Relaxed surfaces of BaSeF (C2/m)

Miller indices refer to the conventional cell with roughly a = 6.3 Å, b = 6.4 Å, c = 22.5 Å, beta = 91.1°. A slab's termination, or an adsorbate's site, needn't be the most stable one. Unless it was free, the lattice is the bulk crystal's, which may come from another functional.

A (111) slab (18 Ba, 18 F and 18 Se atoms), relaxed in r2SCAN with the first 20 atoms held:
54
Lattice="4.4867 0 0 -0.2362 22.9962 0 0 0 28.8815" pbc="T T F"
F 2.104 14.835 12.206
Ba 3.138 20.858 12.288
F 0.889 22.306 12.484
Ba 2.13 5.307 12.582
F 4.345 6.77 12.813
Se -0.179 17.519 12.79
Se 3.298 1.966 13.083
Se 4.304 10.563 13.631
Se 0.824 19.161 14.179
F 4.264 14.357 14.449
Se 4.3 3.608 14.472
Ba 1.992 15.82 14.68
F 2.997 21.817 14.778
Ba 0.984 0.269 14.974
F 2.018 6.292 15.056
Ba 4.276 7.73 15.325
Se 2.029 10.096 15.825
Ba 4.268 12.462 16.325
F 2.039 13.9 16.594
Ba 3.074 19.923 16.676
Se 0.948 18.958 7.817
Se 4.137 3.338 8.144
Ba 3.167 21.492 8.104
F 0.93 22.788 8.182
Ba 1.96 5.867 8.386
F 4.193 7.216 8.433
Se 0.884 11.365 9.706
Se 0.955 19.916 9.992
F 4.235 15.565 10.193
Se 4.344 4.325 10.297
Ba 1.968 16.803 10.274
F 3.143 22.819 10.345
Ba 1.107 1.185 10.465
F 1.957 7.219 10.63
Ba 4.171 8.55 10.754
Se 1.777 10.895 11.913
Ba 4.254 13.508 11.865
F 0.812 21.348 16.83
Se 4.233 16.616 17.025
Ba 2.049 4.49 17.219
Se 3.212 1.233 17.275
F 4.295 6.01 17.288
Se 2.219 9.804 18.533
Se 0.654 18.064 18.682
F 4.301 13.53 18.773
Ba 2.032 14.992 18.939
F 3.033 21.316 19.032
Se 4.021 2.521 19.107
Ba 0.789 22.562 19.093
F 2.068 6.062 19.259
Ba 4.325 7.357 19.664
Ba 4.337 11.611 20.586
F 2.079 13.112 20.722
Se 2.096 9.303 21.216

A (111) slab (18 Ba, 18 F and 18 Se atoms), relaxed in r2SCAN with the first 26 atoms held:
54
Lattice="4.4867 0 0 -0.2362 22.9962 0 0 0 30.3066" pbc="T T F"
Se -0.118 11.498 12.288
Se 0.888 20.095 12.836
Se 4.365 4.543 13.129
F 4.328 15.292 13.106
Ba 2.057 16.755 13.336
F 3.061 22.752 13.434
Ba 1.048 1.204 13.631
F 2.083 7.227 13.713
Ba 4.341 8.665 13.982
Se 2.093 11.031 14.482
Ba 4.332 13.397 14.982
F 2.104 14.835 15.25
Ba 3.138 20.858 15.332
F 0.889 22.306 15.529
Ba 2.13 5.307 15.627
Se -0.179 17.519 15.834
F 4.345 6.77 15.857
Se 3.298 1.966 16.127
Se 4.304 10.563 16.676
Se 0.824 19.161 17.224
Se 4.3 3.608 17.517
F 4.264 14.357 17.494
Ba 1.992 15.82 17.724
F 2.997 21.817 17.822
Ba 0.984 0.269 18.019
F 2.018 6.292 18.101
Se 0.784 12.249 8.198
F 1.995 8.096 9.522
Ba 4.211 9.49 9.593
Se 1.919 11.855 10.25
Ba 4.276 14.367 10.579
F 2.047 15.411 11.104
Ba 3.149 21.704 11.102
F 0.905 22.964 11.196
Ba 2.097 6.147 11.336
Se -0.075 18.59 11.263
F 4.303 7.633 11.467
Se 3.387 3.032 11.574
Ba 4.191 7.739 18.427
Se 1.746 10.024 19.25
Ba 4.117 12.413 19.416
F 1.916 13.866 19.606
Ba 2.974 19.948 19.891
Ba 2.093 4.392 20.007
Se 4.163 16.723 20.03
F 0.715 21.36 19.953
F 4.305 5.652 20.136
Se 3.146 1.276 20.305
Ba 1.95 15.096 21.843
F 4.193 13.773 21.855
Se 0.41 17.995 21.902
F 2.926 21.382 22.14
Ba 0.687 22.689 22.186
Se 3.135 2.227 22.483

A (112) slab (36 Ba, 36 F and 36 Se atoms), relaxed in r2SCAN with the first 42 atoms held:
108
Lattice="8.9734 0 0 -0.1719 24.3298 0 0 0 28.2419" pbc="T T F"
F 2.232 17.479 11.843
F 6.719 17.479 11.843
Ba 1.112 2.652 11.939
Ba 5.599 2.652 11.939
Se 4.429 6.027 12.047
Se 8.916 6.027 12.047
Se -0.054 13.02 12.474
Se 4.433 13.02 12.474
Se -0.05 20.013 12.901
Se 4.437 20.013 12.901
Ba 3.267 23.388 13.01
Ba 7.754 23.388 13.01
F 2.147 8.562 13.106
F 6.634 8.562 13.106
F 1.189 0.447 13.464
F 5.676 0.447 13.464
Ba 4.405 9.928 13.63
Ba 8.892 9.928 13.63
F -0.095 16.604 13.963
F 4.392 16.604 13.963
Se 3.362 2.952 14.532
Se 7.849 2.952 14.532
Se 2.157 12.165 14.548
Se 6.644 12.165 14.548
Ba 2.121 18.002 14.454
Ba 6.608 18.002 14.454
Ba 2.194 6.328 14.642
Ba 6.681 6.328 14.642
Se 0.952 21.378 14.564
Se 5.439 21.378 14.564
F 4.409 7.726 15.133
F 8.896 7.726 15.133
Ba -0.09 14.402 15.466
Ba 4.397 14.402 15.466
F 3.125 23.883 15.632
F 7.612 23.883 15.632
F 2.168 15.768 15.99
F 6.655 15.768 15.99
Ba 1.048 0.942 16.086
Ba 5.535 0.942 16.086
Se 4.365 4.316 16.195
Se 8.851 4.316 16.195
Se 8.777 6.708 8.339
Se 1.072 22.391 8.274
Se 5.512 22.372 8.287
Se 0.797 14.432 8.757
Se 5.299 14.464 8.76
Ba 7.919 0.474 9.039
Ba 3.431 0.546 9.072
F 1.948 10.244 9.185
F 6.393 10.297 9.185
F 5.709 1.747 9.418
F 1.164 1.758 9.424
Ba 8.64 11.495 9.477
Ba 4.125 11.554 9.5
Se 8.176 5.135 9.964
F -0.12 18.592 9.986
F 4.364 18.587 9.987
Se 3.441 4.771 10.282
Ba 2.099 19.817 10.294
Ba 6.58 19.812 10.296
Ba 2.094 7.929 10.508
Ba 6.59 8.025 10.516
Se 1.062 22.905 10.591
Se 5.548 22.903 10.601
Se 1.834 13.696 10.811
Se 6.338 13.701 10.804
F 4.294 9.415 10.996
F 8.785 9.434 11.063
Ba -0.097 16.287 11.266
Ba 4.391 16.286 11.273
F 7.876 1.374 11.497
F 3.405 1.295 11.556
Se 2.362 11.057 17.041
Se 6.847 11.06 17.04
Se 4.355 18.251 16.963
Se 8.841 18.257 16.962
F 6.658 6.927 17.23
F 2.164 6.914 17.254
Ba 3.152 21.555 17.33
Ba 7.639 21.585 17.346
F 0.888 22.984 17.603
F 5.365 22.985 17.612
Ba 4.439 8.284 17.85
Ba -0.047 8.287 17.852
F -0.056 14.848 18.055
F 4.431 14.848 18.055
Se 3.228 1.536 18.525
Ba 2.157 16.257 18.522
Ba 6.645 16.256 18.522
Ba 6.722 4.667 18.695
Se 7.708 1.607 18.777
Ba 2.229 4.68 18.763
Se 0.75 19.334 18.895
Se 5.241 19.332 18.893
F -0.038 5.884 19.086
F 4.449 5.887 19.065
Ba -0.017 12.467 19.312
Ba 4.472 12.467 19.312
Se 2.218 10.039 19.568
Se 6.705 10.039 19.569
F 2.207 13.931 19.738
F 6.695 13.931 19.739
F 3.081 22.647 19.711
F 7.564 22.599 19.81
Ba 0.823 23.926 19.979
Ba 5.335 23.916 19.989
Se 3.206 2.023 20.851

A (113) slab (36 Ba, 36 F and 36 Se atoms), relaxed in r2SCAN with the first 42 atoms held:
108
Lattice="8.9734 0 0 -0.1076 26.3687 0 0 0 27.4352" pbc="T T F"
F 2.275 13.365 11.727
F 6.762 13.365 11.727
Se 0.075 17.868 11.804
Se 4.561 17.868 11.804
F 2.361 22.37 11.882
F 6.847 22.37 11.882
Se 3.491 7.601 12.253
Se 7.978 7.601 12.253
Ba 0.047 14.632 12.459
Ba 4.533 14.632 12.459
F 3.426 4.071 12.804
F 7.913 4.071 12.804
Ba 2.322 10.918 12.893
Ba 6.809 10.918 12.893
Se 0.079 24.707 13.326
Se 4.565 24.707 13.326
Ba 1.176 5.371 13.472
Ba 5.663 5.371 13.472
F 0.051 12.221 13.597
F 4.538 12.221 13.597
Se 2.286 16.697 13.718
Se 6.773 16.697 13.718
F 0.034 21.173 13.838
F 4.521 21.173 13.838
Ba 3.503 1.654 13.964
Ba 7.99 1.654 13.964
Se 0.007 8.687 14.109
Se 4.493 8.687 14.109
Ba 2.25 22.476 14.543
Ba 6.736 22.476 14.543
F 1.254 2.954 14.631
F 5.74 2.954 14.631
Ba 0.039 18.762 14.976
Ba 4.525 18.762 14.976
Se 1.081 25.792 15.182
Se 5.568 25.792 15.182
F 2.211 11.024 15.553
F 6.698 11.024 15.553
Se 0.01 15.526 15.631
Se 4.497 15.526 15.631
F 2.296 20.028 15.709
F 6.783 20.028 15.709
Se 4.178 20.045 7.967
F 2.466 15.564 8.181
F 6.929 15.61 8.15
Se 3.736 10.13 8.313
Se 8.224 10.154 8.307
Ba 0.258 16.812 8.675
Ba 4.694 16.948 8.758
F 3.456 6.392 9.137
F 7.945 6.392 9.13
Ba 2.399 13.101 9.159
Ba 6.856 13.133 9.153
Se 0.427 1.003 9.368
Se 4.909 0.995 9.371
Se 2.353 19.319 9.356
Ba 1.195 7.725 9.623
Ba 5.686 7.718 9.623
F 0.145 14.445 9.734
F 4.626 14.43 9.759
Ba 3.485 3.956 10.206
Ba 7.975 3.958 10.206
F 0.054 23.698 10.199
Se 7.305 18.778 10.29
F 4.546 23.701 10.26
Se 4.619 10.939 10.371
Se 0.121 10.957 10.374
F 1.245 5.238 10.731
F 5.732 5.236 10.73
Ba 2.293 24.97 10.672
Ba 6.757 24.966 10.697
Ba 4.598 21.176 11.045
Ba 0.151 21.285 11.146
Se 1.277 1.752 11.462
Se 5.763 1.755 11.46
Se 3.403 5.273 15.973
Se 7.891 5.27 15.975
Ba 4.42 12.109 16.289
Ba -0.026 12.217 16.39
F 3.434 1.787 16.705
F 7.921 1.789 16.705
Ba 6.788 8.428 16.738
Ba 2.279 8.424 16.763
Se 6.24 14.616 17.145
Se 4.451 22.437 17.061
Se -0.047 22.454 17.064
Ba 1.195 3.069 17.229
Ba 5.678 3.067 17.229
F 0.026 9.693 17.175
F 4.518 9.696 17.236
F 4.427 18.949 17.701
F -0.054 18.964 17.676
Ba 3.377 25.668 17.812
Ba 7.86 25.676 17.812
Se 4.253 6.022 18.067
Se 8.744 6.03 18.064
Se 2.219 14.075 18.079
F 1.224 0.633 18.298
F 5.708 0.633 18.306
Ba 2.173 20.293 18.276
Ba 6.689 20.261 18.282
Ba 8.852 16.446 18.677
Ba 4.314 16.581 18.76
Se 5.321 23.24 19.128
Se 0.836 23.264 19.123
F 2.106 17.83 19.254
F 6.617 17.783 19.285
Se 0.394 13.348 19.469

A (114) slab (18 Ba, 18 F and 18 Se atoms), relaxed in r2SCAN with the first 18 atoms held:
54
Lattice="4.4867 0 0 -0.0433 28.9642 0 0 0 25.5811" pbc="T T F"
F 0.034 21.729 11.425
Se 0.079 25.3 11.384
Se 3.427 5.66 11.544
F 3.362 2.088 11.624
F 2.211 11.443 11.784
Ba 0.039 19.189 12.234
Ba 2.25 22.928 12.295
Ba 1.112 3.288 12.457
Se 0.01 15.895 12.456
Ba 3.396 28.502 12.454
Ba 2.258 8.863 12.616
Ba -0.018 12.602 12.677
F 2.296 20.348 13.127
F 1.189 0.739 13.287
Se 1.081 26.131 13.367
Se 4.429 6.491 13.527
F -0.013 10.061 13.486
Se 2.222 14.482 14.197
Se 0.289 28.489 7.808
Se 3.615 8.746 7.997
F 0.046 24.722 8.08
F 3.378 4.917 8.297
Se 2.279 19.879 8.556
F 2.289 14.277 8.692
Ba 2.27 25.953 8.788
Ba 0.063 22.206 8.873
Ba 3.417 2.365 9.038
Ba 1.113 6.188 8.957
Ba 2.283 11.669 9.219
Ba 0.05 15.527 9.383
F 2.332 23.359 9.62
F 1.176 3.549 9.724
F 0.029 12.851 9.983
Se 1.16 28.96 9.975
Se 0.043 9.293 10.127
Se 2.331 18.007 10.073
Se -0.018 22.577 14.773
Se 3.343 2.866 14.931
F 0.017 19.039 14.926
F 3.325 28.279 15.183
F 2.195 8.571 15.261
Ba 0.006 16.452 15.59
Ba 2.246 20.24 15.705
Ba 1.125 0.511 15.877
Se 0.966 13.116 15.888
Ba 3.377 25.658 15.959
Ba 2.254 5.919 16.109
Ba 4.468 9.684 16.114
F 2.253 17.685 16.304
F 1.116 26.925 16.614
F -0.005 7.148 16.773
Se 0.861 23.105 16.922
Se 4.225 3.373 17.084
Se 2.203 11.75 17.412
